Relaxed point defects in AgMgGaSe3 (C2221)

Each is one defect in a periodic cell, named by the atoms that it adds and removes. Nearby atoms may have rearranged, and its site needn't be the most stable one. Unless it was free, the lattice is the bulk crystal's, which may come from another functional.

One Ag vacancy (Ag11Ga12Mg12Se36), relaxed in r2SCAN+rVV10:
71
Lattice="0 0 11.7812 -9.1112 -8.3661 0 0 -16.7323 11.7812" pbc="T T T"
Mg -3.003 -4.288 1.424
Ag -6.046 -6.909 1.47
Ga 0 -1.34 1.473
Se -1.426 -2.764 2.791
Se -7.725 -8.361 2.942
Se -4.459 -5.598 3.105
Mg -9.069 -12.56 4.37
Ag -6.07 -9.829 4.415
Ga -3.002 -7.07 4.37
Se -1.615 -5.619 5.727
Se -4.408 -8.363 5.873
Se -7.692 -11.137 6.03
Mg -6.075 -12.619 7.364
Ga -3.023 -9.675 7.361
Ag -6.056 -6.911 7.359
Ag 0 -6.922 7.363
Mg -3.036 -4.253 7.362
Ga 0 -1.35 7.363
Se -4.455 -11.116 8.666
Se -1.419 -2.771 8.697
Se -7.724 -8.371 8.827
Se -4.703 -16.729 8.854
Se -1.654 -8.361 8.854
Se -7.496 -13.985 8.999
Se -1.427 -13.973 8.986
Se -4.462 -5.61 9.002
Mg -3.034 -12.472 10.321
Ag -6.076 -9.835 10.306
Ag -9.043 -18.07 10.402
Ga -6.109 -15.436 10.357
Ga -3.005 -6.995 10.353
Mg -0.042 -4.194 10.357
Se -7.684 -22.344 11.626
Se -4.653 -13.964 11.621
Se -1.523 -5.747 11.725
Se -1.386 -16.727 11.784
Se -4.426 -8.375 11.766
Se -4.656 -19.48 11.949
Se -7.516 -16.578 11.92
Se -7.685 -11.13 11.936
Se -1.606 -11.087 11.934
Ga -6.099 -18.009 13.223
Ag -3.065 -15.275 13.257
Mg -6.108 -12.655 13.302
Mg 0 -12.582 13.254
Ga -3.012 -9.643 13.284
Se -7.505 -19.453 14.574
Se -4.456 -11.114 14.559
Se -1.595 -8.212 14.588
Se -4.685 -16.741 14.742
Se -7.589 -14.114 14.782
Se -1.427 -13.978 14.881
Ag -0.068 -9.704 16.105
Mg -6.078 -20.838 16.187
Ag -3.036 -18.201 16.202
Ga -6.106 -15.362 16.155
Ga -0.001 -15.405 16.202
Mg -3.035 -12.469 16.204
Se -7.684 -22.339 17.522
Se -4.649 -13.976 17.505
Se -7.458 -16.727 17.654
Se -1.387 -16.738 17.68
Se -4.656 -19.482 17.841
Se -1.586 -11.077 17.803
Ga -6.088 -18.041 19.147
Ag -3.055 -15.278 19.148
Mg 0 -12.579 19.144
Se -7.525 -19.443 20.486
Ga -9.11 -23.771 22.086
Mg -6.076 -20.835 22.085
Ag -3.041 -18.195 22.093
